Relaxed structures from a DFT study of the reaction Zr-O + H2O → Zr-OH + H-O of one molecule with one Zr-O bond in amorphous ZrSiO4

They can include metastable forms, forms that only their symmetry keeps from distorting, and reference structures, such as a clean host or a free molecule. Many lattices were held, and may come from another functional. Learned potentials proposed many of the starting structures, and made any amorphous part.

A cell of the film with the gas or its products, at a minimum along the reaction's path (2 H, 73 O, 18 Si and 18 Zr atoms), relaxed in r2SCAN+rVV10:
111
Lattice="11.0825 0.2648 -0.0684 0.2659 10.9718 -0.0419 -0.0773 -0.031 11.6373" pbc="T T T"
O 0.651 8.443 0.353
O 4.857 3.426 0.54
O 9.763 4.142 0.655
Si 6.395 6.373 0.727
O 1.315 5.141 0.938
O 6.488 8.026 1.03
O 2.259 10.276 1.084
O 9.811 10.885 1.188
Zr 3.44 4.623 1.349
O 7.65 5.625 1.341
O 2.758 7.591 1.378
O 4.328 0.748 1.485
O 0.699 1.827 1.469
O 4.966 6.195 1.495
Si 1.686 8.781 1.543
O 7.569 2.992 1.702
Si 8.525 4.291 1.694
Zr 5.737 2.275 2.019
Si 3.461 10.846 2.078
Si 8.939 11.166 2.499
O 7.029 0.373 2.645
O 5.155 4.185 2.732
O 2.61 3.094 2.822
Si 1.411 1.941 2.921
Zr 4.346 7.464 2.946
O 0.977 9.031 2.941
O 3.824 9.443 2.872
O 9.12 4.612 3.182
O 3.022 5.791 3.207
O 2.325 0.603 3.33
O 9.314 1.471 3.292
H 3.431 2.79 3.363
O 0.58 4.862 3.643
O 9.016 9.854 3.559
H 5.107 4.324 3.691
O 9.875 7.189 3.652
O 4.778 2.195 3.85
Si 10.133 5.608 3.94
O 6.099 8.127 4.087
O 0.475 2.144 4.206
Si 1.832 5.631 4.317
Zr 10.795 8.854 4.308
Zr 7.031 10.088 4.388
O 5.184 10.693 4.508
Si 10.192 1.66 4.624
O 1.101 7.014 4.861
O 3.649 7.674 4.886
Zr 3.422 9.77 5.071
O 10.807 11.125 5.134
O 5.268 5.418 5.547
O 6.944 0.903 5.644
Zr 4.948 1.525 5.614
O 10.038 5.377 5.552
O 1.559 9.274 5.689
O 9.433 2.457 5.768
O 2.458 5.23 5.757
Zr 5.623 7.293 6.01
O 3.107 2.766 6.287
O 9.997 8.929 6.325
O 8.124 6.968 6.364
O 7.248 9.257 6.372
O 3.394 0.385 6.521
O 7.725 4.447 6.495
Si 8.873 5.515 6.639
O 4.571 9.022 6.588
Zr 2.074 7.301 6.685
Zr 7.779 2.518 6.869
O 5.68 2.925 6.892
Zr 4.148 4.478 6.869
Si 8.562 8.453 6.907
Zr 0.234 10.443 7.15
O 1.045 1.113 7.31
Si 2.571 1.591 7.313
O 3.738 6.529 7.544
O 0.826 6.316 7.849
O 5.994 7.401 8.045
O 9.509 5.583 8.139
O 1.523 9.002 8.079
O 9.583 0.624 8.167
Zr 5.643 9.427 8.313
O 8.662 8.535 8.498
O 8.605 2.91 8.653
O 3.095 2.013 8.766
O 6.852 10.936 8.783
O 4.508 4.537 8.938
Si 10.85 6.07 8.857
O 3.876 10.001 8.951
Si 9.289 1.669 9.405
Si 2.471 9.362 9.383
Zr 4.607 6.563 9.606
O 10.551 7.346 9.899
Si 9.432 8.572 9.927
O 0.492 4.861 10.036
O 2.777 7.853 10.01
Zr 4.051 2.992 10.245
O 5.628 8.518 10.229
O 10.161 9.961 10.161
O 1.645 10.435 10.223
Si 6.703 0.618 10.313
O 5.582 1.737 10.44
O 10.614 1.914 10.391
O 8.208 1.162 10.504
O 6.088 5.986 10.818
O 8.265 8.281 10.991
O 3.311 5.64 11.068
Zr 1.493 6.59 11.267
Si 6.778 8.854 11.335
O 2.401 3.107 11.433
Zr 11.235 11.02 11.449
O 6.799 10.46 11.452
Zr 0.381 3.374 11.618

A cell of the film after the reaction (2 H, 73 O, 18 Si and 18 Zr atoms), relaxed in r2SCAN+rVV10:
111
Lattice="11.0825 0.2648 -0.0684 0.2659 10.9718 -0.0419 -0.0773 -0.031 11.6373" pbc="T T T"
O 0.741 8.458 0.404
O 4.943 3.544 0.678
O 9.904 4.199 0.657
O 1.332 5.239 0.923
Si 6.389 6.319 0.859
O 6.348 7.996 1.025
O 2.419 10.223 1.068
O 9.757 10.63 1.17
O 0.419 1.404 1.257
O 4.449 0.732 1.424
Zr 3.374 4.55 1.405
O 7.775 5.697 1.36
O 7.642 3.049 1.45
O 2.826 7.57 1.524
Si 8.611 4.317 1.631
Si 1.784 8.8 1.604
O 5.139 5.93 1.875
Zr 5.942 2.18 2.058
Si 3.579 10.866 2.059
O 1.608 3.283 2.277
Si 8.884 10.98 2.445
O 7.002 0.26 2.543
Si 1.081 1.768 2.685
H 1.116 3.995 2.875
O 0.965 9.118 2.947
H 3.344 2.361 3.009
O 3.801 9.488 2.977
O 2.361 0.833 3.105
O 4.079 2.979 3.141
Zr 4.36 7.459 3.061
O 9.227 1.307 3.236
O 9.221 4.522 3.151
O 3.068 5.709 3.321
O 8.91 9.761 3.593
O 9.854 7.107 3.71
O 0.642 4.912 3.767
O 6.374 2.704 3.899
Si 10.126 5.54 3.999
O 6.151 8.192 3.957
O 4.832 0.225 4.146
O 0.315 2.003 4.07
Zr 10.713 8.849 4.229
Si 1.891 5.747 4.433
Zr 6.916 10.245 4.474
Si 10.073 1.512 4.582
O 1.181 7.167 4.82
O 3.826 7.769 5.046
Zr 4.931 2.062 5.102
Zr 3.675 9.923 5.117
O 10.806 11.008 5.106
O 10.088 5.242 5.595
O 6.749 0.87 5.747
O 9.342 2.296 5.744
O 5.267 5.584 5.754
O 2.428 5.391 5.905
Zr 6.027 7.361 5.894
O 1.919 9.438 5.905
O 3.098 2.949 6.121
O 7.734 9.243 6.144
O 5.336 9.43 6.151
O 10.367 8.751 6.331
O 8.289 6.906 6.405
O 3.718 0.605 6.451
O 7.714 4.449 6.464
Si 8.933 5.403 6.701
Zr 7.619 2.5 6.766
O 5.576 3.027 6.777
Zr 1.99 7.388 6.788
Si 8.875 8.394 6.855
Zr 4.115 4.609 7.011
Zr 0.423 10.506 7.128
Si 2.795 1.728 7.212
O 1.294 1.133 7.26
O 0.682 6.335 7.856
O 3.497 6.592 7.858
O 5.894 7.567 7.902
O 9.801 0.557 8.229
O 9.519 5.384 8.219
O 1.331 8.934 8.247
Zr 5.609 9.56 8.201
O 8.816 8.433 8.445
O 3.3 2.28 8.649
O 8.457 2.723 8.562
O 3.735 9.872 8.647
Si 10.842 5.973 8.914
O 6.896 10.896 8.851
O 4.678 4.634 9.026
Si 9.332 1.639 9.363
Si 2.401 9.369 9.419
Zr 4.563 6.664 9.717
Si 9.414 8.457 9.946
O 0.587 4.782 10.029
O 10.499 7.192 10.026
O 2.793 7.958 10.178
O 5.583 8.568 10.172
O 10.163 9.821 10.202
O 1.687 10.529 10.244
O 10.637 2.012 10.317
Zr 4.228 3.08 10.309
Si 6.792 0.587 10.372
O 8.329 1.069 10.525
O 5.705 1.758 10.515
O 8.172 8.185 10.93
O 6.02 5.995 10.953
O 3.347 5.685 11.162
Zr 1.477 6.615 11.268
Si 6.716 8.807 11.323
Zr 11.192 10.945 11.446
O 2.506 3.105 11.453
O 6.835 10.409 11.475
Zr 0.458 3.302 11.606

A cell of the film after the gas was taken out (72 O, 18 Si and 18 Zr atoms), relaxed in r2SCAN+rVV10:
108
Lattice="11.0825 0.2648 -0.0684 0.2659 10.9718 -0.0419 -0.0773 -0.031 11.6373" pbc="T T T"
O 0.696 8.274 0.399
O 9.795 4.092 0.618
O 4.742 3.525 0.708
Si 6.359 6.271 0.829
O 1.238 5.108 0.873
O 6.337 7.947 1.016
O 2.264 10.144 1.087
O 9.882 10.78 1.216
O 0.658 1.636 1.318
O 7.76 5.671 1.292
O 4.318 0.591 1.357
Zr 3.235 4.629 1.44
O 2.86 7.459 1.433
O 7.538 3.048 1.583
Si 8.559 4.289 1.645
Si 1.753 8.634 1.563
Zr 5.815 2.038 1.671
O 5.138 5.883 1.866
Si 3.461 10.772 2.06
O 7.059 0.314 2.499
O 2.417 3.168 2.517
Si 8.958 11.106 2.467
Si 1.413 1.947 2.763
O 1.018 8.925 2.948
O 3.794 9.383 2.899
Zr 4.386 7.407 3.035
O 9.16 4.563 3.147
O 2.353 0.648 3.236
O 9.259 1.441 3.264
O 3.063 5.739 3.328
O 5.189 2.708 3.411
O 9.852 7.147 3.628
O 8.976 9.843 3.576
O 0.611 4.897 3.678
Si 10.145 5.571 3.925
O 0.441 2.139 4.04
O 6.174 8.218 3.992
O 5.148 11.004 4.135
Zr 10.74 8.825 4.226
Si 1.833 5.661 4.397
Zr 6.971 10.204 4.372
Si 10.214 1.629 4.544
O 1.134 7.085 4.863
O 3.795 7.728 4.995
O 10.91 11.099 5.042
Zr 3.613 9.843 5.052
Zr 4.905 1.87 5.16
O 6.832 1.041 5.491
O 10.063 5.356 5.541
O 5.287 5.577 5.642
O 9.453 2.369 5.739
O 1.844 9.377 5.841
O 2.432 5.316 5.86
Zr 5.929 7.377 5.933
O 3.132 2.882 6.192
O 7.628 9.395 6.208
O 10.271 8.841 6.307
O 5.152 9.328 6.273
O 3.633 0.535 6.376
O 7.724 4.494 6.395
O 8.232 7.022 6.369
Si 8.896 5.516 6.619
Zr 7.711 2.553 6.727
O 5.646 3.025 6.674
Zr 2.001 7.351 6.743
Zr 4.156 4.589 6.906
Si 8.789 8.513 6.865
Zr 0.394 10.502 7.077
O 1.284 1.11 7.345
Si 2.799 1.651 7.257
O 3.579 6.598 7.738
O 0.7 6.312 7.825
O 5.981 7.509 7.958
O 9.72 0.485 8.182
O 9.437 5.494 8.15
O 1.298 8.927 8.194
Zr 5.596 9.502 8.249
O 8.77 8.6 8.46
O 8.509 2.712 8.551
O 3.716 9.803 8.644
O 3.414 2.078 8.687
Si 10.774 6.028 8.846
O 4.615 4.586 8.941
O 6.656 11.066 8.854
Si 9.282 1.542 9.348
Si 2.367 9.31 9.38
Zr 4.526 6.606 9.666
O 10.475 7.267 9.936
O 0.452 4.803 9.981
Si 9.42 8.559 9.953
O 2.72 7.865 10.099
O 5.536 8.518 10.199
O 1.717 10.471 10.248
O 10.588 1.879 10.338
Zr 4.112 3.106 10.31
O 10.197 9.891 10.295
Si 6.682 0.61 10.402
O 8.229 1.042 10.485
O 5.683 1.794 10.849
O 5.952 5.931 10.932
O 8.169 8.224 10.919
O 3.266 5.582 11.04
O 2.364 3.052 11.243
Zr 1.406 6.517 11.18
Si 6.69 8.776 11.324
Zr 0.364 3.278 11.525
O 6.771 10.383 11.467
Zr 0.228 10.764 11.571

A cell of the film with the gas or its products, at a minimum along the reaction's path (2 H, 73 O, 18 Si and 18 Zr atoms), relaxed in r2SCAN+rVV10:
111
Lattice="10.8465 -0.001 -0.0939 0.0028 11.5066 -0.1715 -0.0939 -0.1767 11.2405" pbc="T T T"
Zr 10.55 0.517 0.028
Si 5.413 2.141 0.168
O 8.934 3.31 0.236
O 6.232 6.506 0.438
Si 2.261 7.5 0.351
O 9.217 8.35 0.421
O 6.539 1.026 0.492
O 3.566 6.659 0.751
O 8.964 5.76 1.002
O 7.753 10.334 1.069
O 9.101 0.977 1.319
Si 5.035 7.033 1.347
Zr 2.85 1.171 1.446
O 1.868 2.888 1.532
O 5.067 8.644 1.52
Si 7.604 0.419 1.562
O 4.778 2.657 1.582
Si 8.824 4.204 1.599
O 1.33 7.973 1.59
Si 8.742 9.242 1.742
Zr 0.09 6.2 1.802
O 3.533 10.84 1.878
O 0.783 0.521 1.988
O 7.367 3.946 2.191
O 10.299 4.198 2.337
O 10.061 10.033 2.408
Si 4.258 9.579 2.595
O 5.093 6.187 2.752
O 8.046 8.374 2.872
O 1.617 5.649 2.973
O 7.176 0.602 3.1
Zr 5.502 3.991 3.05
O 10.416 7.364 3.141
Si 0.06 11.34 3.097
Zr 1.557 3.621 3.344
O 3.256 8.475 3.354
Zr 1.131 8.65 3.721
O 5.283 10.131 3.697
O 3.551 4.366 3.759
O 2.688 1.863 3.885
O 1.226 10.613 3.944
O 10.005 0.839 4.07
Zr 3.47 6.396 4.147
O 5.253 2.078 4.178
O 8.52 5.659 4.276
O 8.419 2.983 4.52
Zr 8.911 7.582 4.569
Zr 6.04 0.19 4.706
O 6.256 4.444 4.792
Si 3.837 2.039 5.02
Si 8.98 1.584 5.067
Si 7.837 4.431 5.07
O 0.703 3.306 5.187
O 1.831 7.265 5.18
O 10.616 8.788 5.245
O 7.476 8.554 5.53
O 7.854 0.596 5.75
O 4.445 6.709 5.784
O 4.207 0.704 5.916
O 3.79 3.279 6.074
O 5.83 10.476 6.396
O 9.69 2.002 6.502
O 9.755 6.757 6.457
Si 0.273 2.886 6.675
O 8.093 4.594 6.655
Zr 0.685 7.702 6.844
Si 6.872 9.29 6.775
O 10.341 11.298 7.004
H 10.583 10.356 7.137
H 0.292 0.361 7.195
O 1.253 1.907 7.518
O 10.705 4.122 7.492
Si 4.321 3.586 7.573
Zr 4.028 6.972 7.705
O 6.011 8.219 7.69
O 8.042 9.947 7.74
O 5.936 3.642 7.843
O 2.528 8.361 7.78
Zr 4.662 0.144 7.947
Zr 9.294 5.495 7.893
Zr 8.361 0.622 7.984
O 3.734 5.025 8.017
O 6.479 0.948 8.298
O 0.045 9.112 8.258
O 3.903 2.214 8.38
O 2.653 11.342 8.373
O 0.858 6.242 8.467
O 8.332 2.769 8.991
O 5.019 10.151 9.132
Si 6.843 3.62 9.171
O 9.055 7.204 9.156
Si 5.691 8.704 9.297
Zr 1.734 9.792 9.307
Zr 2.119 1.843 9.38
O 7.52 5.092 9.417
Zr 9.177 9.23 9.508
O 4.713 7.458 9.561
O 1.888 3.854 9.709
Si 0.962 5.151 9.652
O 8.954 -0.115 9.781
O 10.689 1.991 9.941
O 10.214 4.641 9.876
Si 9.571 3.136 10.069
O 7.096 8.606 10.091
O 5.996 3.098 10.445
O 2.453 8.533 10.606
O -0.003 9.942 10.604
O 3.917 1.342 10.826
Zr 7.834 6.675 10.8
O 1.667 0.394 10.876
O 1.138 6.096 11.047

A cell of the film with the gas or its products, at a minimum along the reaction's path (2 H, 73 O, 18 Si and 18 Zr atoms), relaxed in r2SCAN+rVV10:
111
Lattice="10.8465 -0.001 -0.0939 0.0028 11.5066 -0.1715 -0.0939 -0.1767 11.2405" pbc="T T T"
O 1.202 6.125 -0.055
Zr 10.511 0.558 0.041
Si 5.405 2.19 0.188
O 8.955 3.309 0.174
Si 2.227 7.404 0.368
O 9.156 8.297 0.4
O 6.521 1.061 0.492
O 6.2 6.44 0.536
O 3.552 6.628 0.817
O 7.823 10.37 0.869
O 8.934 5.698 1.006
O 9.071 1.039 1.374
Si 5.018 7.026 1.433
Si 7.589 0.418 1.525
Zr 2.85 1.211 1.502
O 1.26 7.919 1.547
O 5.066 8.645 1.513
O 4.801 2.726 1.607
O 1.914 2.956 1.557
Si 8.808 4.129 1.584
Si 8.725 9.269 1.659
Zr 0.024 6.119 1.848
O 3.501 10.836 1.827
O 0.72 0.706 1.991
O 7.381 3.857 2.239
O 10.279 4.124 2.336
O 10.066 10.092 2.272
Si 4.215 9.578 2.557
O 7.964 8.492 2.81
O 5.031 6.253 2.884
Si 10.802 11.445 2.928
O 10.306 7.419 3.024
O 7.14 0.435 3.065
Zr 5.485 4.034 3.116
O 1.498 5.657 3.165
O 3.17 8.49 3.252
Zr 1.575 3.584 3.382
Zr 1.017 8.765 3.481
O 5.176 10.109 3.719
O 2.78 1.825 3.817
O 3.514 4.39 3.779
O 1.195 10.755 3.81
O 9.876 0.829 4.069
O 5.32 2.052 4.207
Zr 3.263 6.455 4.179
O 8.562 5.688 4.287
Zr 8.835 7.666 4.476
Zr 6.046 0.12 4.705
O 8.515 3.047 4.82
O 6.293 4.469 4.828
O 10.322 9.115 4.875
Si 3.883 1.977 5.01
O 0.712 3.027 5.145
O 1.628 7.649 5.058
Si 9.011 1.574 5.2
Si 7.863 4.525 5.16
O 7.455 8.687 5.426
H 1.206 10.934 5.355
O 7.819 0.629 5.816
O 4.178 0.617 5.887
O 3.817 6.499 6.019
O 3.824 3.192 6.084
O 1.106 10.674 6.317
O 5.853 10.466 6.412
O 9.91 7.089 6.467
O 9.86 1.7 6.627
Zr 0.513 8.535 6.601
Si 0.325 2.803 6.69
O 8.038 4.926 6.719
Si 6.906 9.276 6.772
H 1.741 11.148 6.899
O 10.639 4.175 7.22
O 1.405 2.083 7.621
Si 4.378 3.421 7.593
O 6.173 8.123 7.616
O 8.076 9.96 7.727
O 6.009 3.506 7.784
Zr 9.454 5.683 7.791
O 2.245 8.516 7.801
Zr 3.288 6.666 7.934
Zr 4.627 0.012 7.952
Zr 8.23 0.577 8.047
O 3.746 4.735 8.215
O 10.717 9.355 8.313
O 3.988 2.036 8.389
O 2.62 11.301 8.396
O 6.418 0.843 8.453
O 1.343 6.044 8.615
O 8.321 2.735 8.95
O 4.943 9.965 9.042
Si 6.855 3.614 9.149
Si 5.609 8.493 9.119
O 9.129 7.201 9.211
O 4.555 7.297 9.347
Zr 2.185 1.787 9.441
O 7.533 5.064 9.44
Zr 1.621 9.804 9.422
Zr 9.097 9.237 9.622
O 10.286 4.584 9.727
O 8.946 -0.094 9.796
Si 1.081 5 9.804
O 10.686 1.961 9.9
Si 9.576 3.119 9.994
O 1.959 3.706 10.006
O 6.951 8.43 10.06
O 5.981 3.109 10.422
O 2.358 8.375 10.547
Zr 7.767 6.608 10.789
O -0.089 9.948 10.786
O 1.644 0.338 10.903
O 3.898 1.359 10.9

A cell of the film with the gas or its products, at a minimum along the reaction's path (2 H, 73 O, 18 Si and 18 Zr atoms), relaxed in r2SCAN+rVV10:
111
Lattice="10.8465 -0.001 -0.0939 0.0028 11.5066 -0.1715 -0.0939 -0.1767 11.2405" pbc="T T T"
Zr 10.44 0.527 -0.013
Si 5.447 2.057 0.191
O 9.055 3.155 0.188
Si 2.135 7.609 0.239
O 6.235 6.533 0.346
O 6.563 0.975 0.588
O 3.496 6.843 0.626
O 9.229 8.067 0.802
O 8.92 5.622 0.855
O 7.813 10.271 1.136
Si 5.006 7.077 1.189
O 3.37 10.653 1.264
O 9.133 0.936 1.421
O 1.854 3.058 1.439
O 5.131 8.69 1.421
O 4.738 2.702 1.524
Si 8.839 4.11 1.505
O 1.229 8.061 1.503
Si 7.653 0.351 1.613
Zr 2.787 1.422 1.593
Zr 10.753 6.35 1.642
Si 8.802 9.227 1.884
O 0.78 0.674 2.01
O 7.383 3.84 2.113
O 10.274 4.225 2.31
Si 4.143 9.629 2.322
O 10.177 10.028 2.437
O 5.042 6.206 2.585
O 1.56 5.728 2.81
Zr 5.519 4.084 2.958
O 7.239 0.592 3.149
Si 0.086 11.409 3.082
O 10.399 7.399 3.204
O 3.225 8.558 3.174
O 8.068 8.637 3.164
Zr 1.438 3.79 3.283
O 4.929 10.575 3.334
O 3.513 4.412 3.698
Zr 1.101 8.739 3.67
O 2.695 1.949 3.76
O 1.3 10.714 3.9
Zr 3.462 6.455 4.038
O 9.95 0.817 4.057
O 5.249 2.164 4.107
O 8.543 5.701 4.229
Zr 5.972 0.262 4.629
O 8.463 3.031 4.636
O 6.279 4.492 4.683
Zr 8.959 7.606 4.688
Si 3.826 2.178 4.933
O 1.845 7.296 4.992
Si 8.934 1.555 5.059
O 0.666 3.319 5.123
Si 7.846 4.509 5.062
O 10.699 8.862 5.309
O 7.761 0.639 5.747
O 4.484 6.648 5.653
O 7.409 8.374 5.666
O 4.148 0.827 5.84
O 3.795 3.357 6.044
O 5.689 10.445 6.199
O 9.876 6.738 6.421
O 9.785 1.748 6.469
Si 0.237 2.825 6.599
O 7.989 4.795 6.644
Si 6.764 9.335 6.714
Zr 0.858 7.657 6.798
H 10.655 10.75 7.064
O 1.368 1.994 7.396
O 10.494 3.978 7.421
O 2.723 8.017 7.507
Si 4.306 3.59 7.57
Zr 4.233 6.887 7.645
O 5.905 8.377 7.73
O 7.849 10.075 7.658
Zr 4.614 0.231 7.792
O 5.922 3.637 7.84
O 10.16 11.043 7.845
Zr 9.315 5.553 7.88
Zr 8.356 0.674 8.001
O 3.726 4.999 8.058
O 6.362 0.9 8.253
O 3.874 2.222 8.371
O 0.817 6.094 8.357
O 0.297 8.815 8.431
O 2.792 -0.112 8.727
O 8.283 2.782 8.943
O 9.049 7.28 9.13
H 0.975 8.708 9.134
Zr 1.983 1.858 9.25
Si 6.818 3.643 9.179
Zr 9.304 9.459 9.181
O 7.497 5.102 9.438
Si 5.721 8.731 9.368
O 4.931 10.176 9.389
Si 0.954 5.143 9.636
O 4.744 7.495 9.616
O 1.871 3.841 9.734
O 10.671 1.953 9.751
O 10.205 4.621 9.827
O 8.697 0.036 9.88
Si 9.578 3.112 9.963
O 7.168 8.7 10.071
Zr 3.083 10.482 10.349
O 5.983 3.005 10.426
O 2.243 8.654 10.44
O 10.463 9.957 10.697
Zr 7.88 6.773 10.76
O 3.995 1.083 10.931
O 1.654 0.498 10.959
O 1.062 6.167 10.966

A cell of the film after the gas was taken out (72 O, 18 Si and 18 Zr atoms), relaxed in r2SCAN+rVV10:
108
Lattice="10.8465 -0.001 -0.0939 0.0028 11.5066 -0.1715 -0.0939 -0.1767 11.2405" pbc="T T T"
Zr 10.568 0.531 0.031
Si 5.427 2.157 0.174
O 8.923 3.327 0.21
Si 2.256 7.53 0.34
O 6.234 6.51 0.437
O 9.224 8.333 0.412
O 6.549 1.034 0.482
O 3.557 6.679 0.74
O 8.956 5.752 1.013
O 7.791 10.346 1.025
O 9.104 1.001 1.305
Si 5.032 7.035 1.342
Si 7.615 0.424 1.549
Zr 2.864 1.178 1.467
O 1.89 2.906 1.548
O 5.077 8.646 1.52
O 4.801 2.667 1.594
Si 8.829 4.188 1.594
O 1.322 7.968 1.589
Si 8.758 9.243 1.717
Zr 0.088 6.187 1.797
O 3.542 10.842 1.877
O 0.788 0.552 1.995
O 7.398 3.897 2.233
O 10.309 4.177 2.324
O 10.093 10.02 2.366
Si 4.254 9.573 2.591
O 5.078 6.184 2.747
O 8.042 8.405 2.858
O 1.594 5.643 3.01
O 7.17 0.575 3.087
Zr 5.507 3.999 3.058
O 10.395 7.353 3.119
Si 0.069 11.329 3.079
O 3.245 8.466 3.329
Zr 1.547 3.6 3.364
Zr 1.113 8.653 3.689
O 5.264 10.115 3.712
O 3.545 4.366 3.772
O 2.711 1.855 3.869
O 1.24 10.613 3.922
O 9.956 0.78 4.037
Zr 3.437 6.404 4.139
O 5.261 2.068 4.177
O 8.532 5.636 4.273
Zr 8.889 7.578 4.548
Zr 6.031 0.179 4.694
O 8.526 2.969 4.734
O 6.285 4.393 4.793
Si 3.846 2.039 5.02
Si 9.03 1.501 5.128
Si 7.857 4.435 5.117
O 0.681 3.147 5.189
O 1.806 7.329 5.18
O 10.559 8.832 5.183
O 7.452 8.555 5.51
O 7.835 0.566 5.768
O 4.406 6.707 5.78
O 4.2 0.701 5.915
O 3.806 3.274 6.08
O 9.763 6.796 6.435
O 5.827 10.494 6.403
O 9.859 1.609 6.574
Si 0.297 2.748 6.702
O 8.011 4.732 6.691
Zr 0.626 7.833 6.818
Si 6.852 9.287 6.758
O 10.527 3.977 7.414
O 1.391 1.997 7.595
Si 4.329 3.588 7.58
Zr 3.984 6.976 7.701
O 5.992 8.218 7.671
O 8.033 9.958 7.714
O 2.481 8.368 7.801
Zr 4.617 0.146 7.949
O 5.943 3.655 7.85
Zr 9.329 5.515 7.879
Zr 8.24 0.601 8.001
O 3.732 5.027 8.017
O 0.016 9.258 8.225
O 6.434 0.976 8.374
O 3.938 2.224 8.408
O 0.807 6.189 8.396
O 2.678 11.355 8.4
O 8.325 2.762 8.979
O 5.036 10.156 9.121
Si 6.852 3.637 9.177
O 9.093 7.22 9.153
Si 5.687 8.7 9.281
Zr 1.71 9.828 9.299
Zr 2.149 1.893 9.43
O 7.544 5.099 9.428
O 4.694 7.464 9.546
Zr 9.203 9.239 9.482
Si 0.964 5.18 9.647
O 9.018 -0.089 9.714
O 1.907 3.902 9.744
O 10.223 4.644 9.85
O 10.714 2.014 9.966
Si 9.574 3.141 10.046
O 7.1 8.595 10.061
O 6.004 3.123 10.457
O 2.443 8.573 10.609
O -0.013 9.945 10.63
O 3.924 1.363 10.848
Zr 7.841 6.679 10.794
O 1.677 0.397 10.893
O 1.122 6.144 11.017

A cell of the film with the gas or its products, at a minimum along the reaction's path (2 H, 73 O, 18 Si and 18 Zr atoms), relaxed in r2SCAN+rVV10:
111
Lattice="11.0825 0.2648 -0.0684 0.2659 10.9718 -0.0419 -0.0773 -0.031 11.6373" pbc="T T T"
O 3.544 6.052 -0.021
O 0.578 8.514 0.62
O 4.722 3.509 0.718
O 9.802 4.07 0.751
O 1.222 5.15 0.786
Si 6.355 6.24 0.887
O 6.269 7.919 1.039
O 2.273 10.265 1.13
O 4.319 0.678 1.344
O 0.624 1.615 1.321
O 7.795 5.708 1.324
O 9.789 10.856 1.256
Zr 3.272 4.632 1.504
O 7.515 3.111 1.702
Si 8.56 4.329 1.741
O 2.628 7.611 1.688
Zr 5.815 2.083 1.768
Si 1.646 8.889 1.778
O 5.215 5.856 2.017
Si 3.49 10.866 2.088
O 2.301 3.195 2.461
Si 8.907 11.157 2.535
O 7.012 0.377 2.573
Si 1.351 1.95 2.768
O 3.833 9.471 2.904
Zr 4.405 7.467 3.027
O 9.154 4.621 3.239
O 0.987 9.296 3.164
O 2.381 0.729 3.273
O 9.22 1.464 3.365
O 3.092 5.76 3.364
O 5.083 2.804 3.457
O 9.901 7.203 3.582
O 8.928 9.887 3.635
O 0.631 4.952 3.729
Si 10.168 5.639 3.957
O 6.2 8.292 3.995
O 0.415 2.137 4.071
O 4.863 0.132 4.209
Zr 10.67 8.887 4.294
Si 1.854 5.743 4.425
Zr 6.928 10.267 4.473
Si 10.193 1.659 4.631
O 1.16 7.182 4.861
O 3.823 7.792 4.963
Zr 3.59 9.894 5.056
Zr 4.862 1.957 5.216
O 10.869 11.138 5.172
O 6.787 1.171 5.529
O 10.066 5.492 5.58
O 5.227 5.613 5.671
O 9.451 2.449 5.804
O 2.412 5.399 5.909
Zr 5.894 7.414 5.909
O 1.895 9.405 5.994
O 8.181 7.155 6.241
O 5.21 9.435 6.225
O 3.576 0.602 6.349
O 7.692 4.588 6.309
O 7.725 9.593 6.292
O 3.084 2.964 6.367
O 10.308 8.819 6.365
Si 8.82 5.652 6.57
Zr 7.684 2.661 6.742
O 5.607 3.12 6.745
Zr 1.903 7.376 6.826
Si 8.785 8.574 6.902
Zr 4.131 4.677 6.98
Zr 0.4 10.519 7.18
Si 2.787 1.654 7.334
O 1.27 1.138 7.453
O 3.546 6.716 7.794
O 0.636 6.163 7.932
O 6.044 7.584 7.88
O 9.221 5.728 8.129
O 9.704 0.503 8.228
O 1.241 8.881 8.311
Zr 5.544 9.496 8.258
O 8.819 8.521 8.493
O 8.428 2.714 8.595
O 3.657 9.853 8.626
O 3.5 1.91 8.76
H 1.698 5.646 8.841
Si 10.593 5.921 8.933
O 6.62 11.007 8.944
O 4.551 4.563 9.069
Si 9.25 1.564 9.378
Si 2.339 9.391 9.435
O 2.196 5.561 9.717
O 10.983 4.62 9.772
Zr 4.383 6.563 9.874
Si 9.416 8.461 10.006
H 2.189 4.617 10.092
O 10.495 7.167 10.069
O 5.5 8.467 10.197
Zr 4.218 2.955 10.312
O 2.74 8.051 10.281
O 10.162 9.811 10.341
O 1.646 10.565 10.25
O 10.537 1.869 10.388
Si 6.712 0.527 10.482
O 8.248 0.98 10.518
O 8.13 8.122 10.929
O 5.775 1.745 10.971
O 2.393 3.334 11.035
O 5.956 5.891 10.984
Si 6.66 8.7 11.326
Zr 0.291 3.307 11.533
Zr 1.509 6.807 11.487
O 6.787 10.294 11.524
Zr 11.213 11.035 11.525
